Relaxed surfaces of Fe4CoAl (P4/mmm)

Miller indices refer to the conventional cell with roughly a = 2.9 Å, c = 8.4 Å. A slab's termination, or an adsorbate's site, needn't be the most stable one. Unless it was free, the lattice is the bulk crystal's, which may come from another functional.

A (001) slab (1 Al, 1 Co and 4 Fe atoms, net moment 12.8 μB), relaxed in r2SCAN with the first 3 atoms held:
6
Lattice="2.9471 0 0 0 2.9471 0 0 0 20.9421" pbc="T T F"
Fe 0 0 5.839
Fe 1.474 1.474 7.15
Co 0 0 8.52
Fe 1.474 1.474 9.874
Fe 0 0 11.251
Al 1.474 1.474 12.548

A (001) slab with C added as an adsorbate (5 Al, 1 C, 5 Co and 20 Fe atoms, net moment 62.7 μB), relaxed in r2SCAN with the first 15 atoms held:
31
Lattice="2.9471 5.8941 0 -5.8941 2.9471 0 0 0 20.9421" pbc="T T F"
Al -1.474 1.474 5.892
Al -4.421 4.421 5.892
Al -1.474 4.421 5.892
Al 1.474 4.421 5.892
Al -1.474 7.368 5.892
Fe 0 0 7.188
Fe -2.947 2.947 7.188
Fe 0 2.947 7.188
Fe -2.947 5.894 7.188
Fe 0 5.894 7.188
Fe -1.474 1.474 8.565
Fe -4.421 4.421 8.565
Fe -1.474 4.421 8.565
Fe 1.474 4.421 8.565
Fe -1.474 7.368 8.565
Co -2.951 2.961 9.932
Co 0.014 2.951 9.932
Co -0.014 5.89 9.931
Co -2.943 8.827 9.932
Co -2.947 5.894 9.961
Fe -1.474 1.473 11.146
Fe -4.399 4.386 11.326
Fe -1.438 4.442 11.326
Fe 1.438 4.4 11.325
Fe -1.494 7.403 11.325
Fe -0.056 2.795 12.694
Fe -2.795 2.892 12.694
Fe -2.946 5.895 12.653
Fe 2.795 5.948 12.694
Fe 0.054 6.046 12.694
C -1.474 1.473 13.146

A (001) slab (5 Al, 5 Co and 20 Fe atoms, net moment 63.1 μB), relaxed in r2SCAN with the first 15 atoms held:
30
Lattice="2.9471 5.8941 0 -5.8941 2.9471 0 0 0 20.9421" pbc="T T F"
Al -1.474 1.474 5.892
Al -4.421 4.421 5.892
Al -1.474 4.421 5.892
Al 1.474 4.421 5.892
Al -1.474 7.368 5.892
Fe 0 0 7.188
Fe -2.947 2.947 7.188
Fe 0 2.947 7.188
Fe -2.947 5.894 7.188
Fe 0 5.894 7.188
Fe -1.474 1.474 8.565
Fe -4.421 4.421 8.565
Fe -1.474 4.421 8.565
Fe 1.474 4.421 8.565
Fe -1.474 7.368 8.565
Co 0.003 2.943 9.918
Co -2.943 2.95 9.918
Co -2.947 5.894 9.928
Co -0.003 5.898 9.918
Co 2.943 5.891 9.918
Fe -1.474 1.473 11.285
Fe -4.418 4.406 11.293
Fe -1.459 4.423 11.293
Fe 1.459 4.418 11.293
Fe -1.476 7.383 11.293
Fe 0.002 2.898 12.607
Fe -2.898 2.95 12.608
Fe -2.947 5.894 12.594
Fe -0.004 5.943 12.607
Fe 2.898 5.891 12.607

A (001) slab with O added as an adsorbate (5 Al, 5 Co, 20 Fe and 1 O atoms, net moment 63.7 μB), relaxed in r2SCAN with the first 15 atoms held:
31
Lattice="2.9471 5.8941 0 -5.8941 2.9471 0 0 0 20.9421" pbc="T T F"
Al -1.474 1.474 5.892
Al -4.421 4.421 5.892
Al -1.474 4.421 5.892
Al 1.474 4.421 5.892
Al -1.474 7.368 5.892
Fe 0 0 7.188
Fe -2.947 2.947 7.188
Fe 0 2.947 7.188
Fe -2.947 5.894 7.188
Fe 0 5.894 7.188
Fe -1.474 1.474 8.565
Fe -4.421 4.421 8.565
Fe -1.474 4.421 8.565
Fe 1.474 4.421 8.565
Fe -1.474 7.368 8.565
Co 0.012 2.949 9.925
Co -2.948 2.958 9.924
Co -2.947 5.895 9.945
Co -0.011 5.894 9.924
Co -2.946 8.829 9.924
Fe -1.472 1.473 11.183
Fe -4.394 4.39 11.319
Fe -1.444 4.449 11.32
Fe 1.445 4.396 11.319
Fe -1.5 7.396 11.321
Fe -2.957 5.895 12.634
Fe -0.075 0.055 12.668
Fe -2.862 2.89 12.662
Fe -0.054 2.87 12.664
Fe 0.056 5.977 12.666
O -1.467 1.474 13.285

A (001) slab with O added as an adsorbate (5 Al, 5 Co, 20 Fe and 1 O atoms, net moment 63.5 μB), relaxed in r2SCAN with the first 15 atoms held:
31
Lattice="2.9471 5.8941 0 -5.8941 2.9471 0 0 0 20.9421" pbc="T T F"
Fe 0 0 5.839
Fe -2.947 2.947 5.839
Fe 0 2.947 5.839
Fe -2.947 5.894 5.839
Fe 0 5.894 5.839
Fe -1.474 1.474 7.15
Fe -4.421 4.421 7.15
Fe -1.474 4.421 7.15
Fe 1.474 4.421 7.15
Fe -1.474 7.368 7.15
Co 0 0 8.52
Co -2.947 2.947 8.52
Co 0 2.947 8.52
Co -2.947 5.894 8.52
Co 0 5.894 8.52
Fe -1.474 1.474 9.852
Fe -4.408 4.444 9.896
Fe -1.453 4.436 9.874
Fe 1.454 4.405 9.874
Fe -1.486 7.343 9.896
Fe -2.922 2.955 11.16
Fe 2.921 5.887 11.161
Fe 0.001 2.904 11.277
Fe -2.947 5.894 11.347
Fe 0 5.938 11.278
Al -1.474 1.475 12.535
Al -1.434 4.413 12.535
Al 1.434 4.426 12.534
Al -4.407 4.438 12.658
Al -1.487 7.351 12.657
O -4.421 2.947 13.578
